Relaxed surfaces of CoTiO3 (R-3)

Miller indices refer to the conventional cell with roughly a = 5.1 Å, c = 13.9 Å. A slab's termination, or an adsorbate's site, needn't be the most stable one. Unless it was free, the lattice is the bulk crystal's, which may come from another functional.

A (0001) slab with H added as an adsorbate (4 Co, 1 H, 12 O and 4 Ti atoms, net moment 1 μB), relaxed in r2SCAN+U with the first 6 atoms held:
21
Lattice="5.0803 0 0 -2.5402 4.3997 0 0 0 23.3118" pbc="T T F"
Co 0.004 2.934 6.644
O 3.511 0.12 6.991
O 0.891 1.301 6.989
O 3.229 2.981 6.996
Ti 2.542 1.467 7.829
Ti 0.003 0.001 8.296
O 1.683 0.154 9.174
O 4.115 1.381 9.179
O 1.831 2.873 9.178
Co -0.001 2.936 10.088
Co 2.559 1.463 10.728
O 0.737 1.49 11.633
O -1.52 3.008 11.644
O 0.86 4.222 11.609
Ti 2.488 4.333 12.487
Ti 0.081 2.774 12.968
O -0.585 1.327 13.836
O 1.694 3.089 13.796
O -0.953 4.209 13.969
Co 2.643 1.486 14.311
H -1.491 3.974 14.735

A (0001) slab (4 Co, 12 O and 4 Ti atoms), relaxed in r2SCAN+U with the first 6 atoms held:
20
Lattice="5.0803 0 0 -2.5402 4.3997 0 0 0 23.3118" pbc="T T F"
Co 0.004 2.934 6.644
O 3.511 0.12 6.991
O 0.891 1.301 6.989
O 3.229 2.981 6.996
Ti 2.542 1.467 7.829
Ti 0.003 0.001 8.296
O 1.684 0.15 9.178
O 4.116 1.383 9.177
O 1.825 2.873 9.173
Co 0.002 2.935 10.102
Co 2.544 1.468 10.713
O 0.721 1.531 11.642
O -1.57 3.021 11.638
O 0.863 4.254 11.638
Ti 0.003 0.004 12.522
Ti 0.005 2.938 12.985
O -0.68 1.424 13.821
O 1.656 3.103 13.827
O -0.965 4.284 13.824
Co 2.543 1.471 14.169
